Relaxed structures from a DFT study of the aqueous cleavage of the Si-O bond of Si(OH)3-OSiH3 (a cluster model of SiO2) by water (helped by NH3); 3 further explicit waters

They can include metastable forms and fragments. Learned potentials proposed many of the starting structures.

The reactants' complex (17 H, 1 N, 8 O and 2 Si atoms, singlet), relaxed in B3LYP-D4 in a continuum of water:
28
pbc="F F F"
O 0.287 1.328 2.49
Si -0.155 1.318 0.906
O 0.506 0.164 0.03
O 0.231 2.774 0.207
O -1.798 1.208 0.966
Si -3.093 0.444 0.309
O 2.971 0.935 2.84
N -0.068 -0.192 -2.55
O -0.401 -2.298 0.433
O -1.308 -2.726 -2.101
O 3.072 -0.325 0.418
H 1.257 1.237 2.672
H -0.692 0.538 -2.908
H -0.047 3.576 0.674
H -2.842 0.12 -1.117
H -4.266 1.345 0.408
H -3.381 -0.811 1.045
H 3.484 1.756 2.816
H 3.138 0.498 1.965
H 0.202 0.021 -1.532
H 0.765 -0.238 -3.144
H -0.564 -1.11 -2.56
H 0.347 -2.857 0.691
H -0.02 -1.377 0.322
H -1.03 -2.654 -1.151
H -2.277 -2.689 -2.083
H 2.106 -0.135 0.214
H 3.574 0.15 -0.26

The products' complex (17 H, 1 N, 8 O and 2 Si atoms, singlet), relaxed in B3LYP-D4 in a continuum of water:
28
pbc="F F F"
O 0.284 1.019 -3.763
Si 0.186 0.355 -2.263
O 1.523 0.71 -1.367
O -1.149 0.888 -1.506
O -1.14 1.032 1.072
Si -2.415 1.612 1.881
O -0.17 -1.329 1.523
N 2.339 -1.395 0.319
O 0.176 -1.243 -2.584
O -0.71 -2.874 -0.645
O 1.113 2.321 0.708
H 0.387 1.98 -3.825
H 1.429 1.372 -0.621
H -1.17 0.936 -0.488
H -2.117 2.914 2.553
H -2.875 0.674 2.951
H -3.59 1.852 0.989
H -0.571 -0.403 1.397
H -0.383 -1.607 2.425
H 2.204 -0.645 -0.394
H 2.486 -2.297 -0.145
H 1.466 -1.431 0.901
H -0.159 -1.859 -1.878
H 3.151 -1.181 0.906
H -0.606 -2.357 0.194
H -1.662 -3.038 -0.728
H 1.726 2.125 1.433
H 0.248 1.869 0.957

An intermediate (17 H, 1 N, 8 O and 2 Si atoms, singlet), relaxed in B3LYP-D4 in a continuum of water:
28
pbc="F F F"
O 0.047 -1.358 2.549
Si 0.102 -0.394 1.165
O -1.328 0.234 0.502
O 1.589 -0.086 0.401
O -0.109 -1.852 0.171
Si -0.803 -3.288 0.538
O 0.028 3.544 0.993
N 1.061 2.173 -1.264
O 0.398 -1.555 -2.505
O 0.285 1.105 2.106
O -1.2 0.709 -2.25
H 0.046 -0.851 3.373
H -1.568 1.097 0.869
H 1.87 -0.815 -0.171
H 0.072 -4.152 1.372
H -2.108 -3.132 1.232
H -1.047 -4.001 -0.745
H 0.694 2.857 -0.566
H -0.914 3.766 0.954
H 0.261 1.775 -1.802
H 1.495 1.39 -0.733
H 1.739 2.616 -1.89
H 0.224 -1.716 -1.544
H 0.038 -2.331 -2.96
H 1.127 1.166 2.578
H 0.071 2.661 1.454
H -1.381 0.525 -1.299
H -0.691 -0.086 -2.528
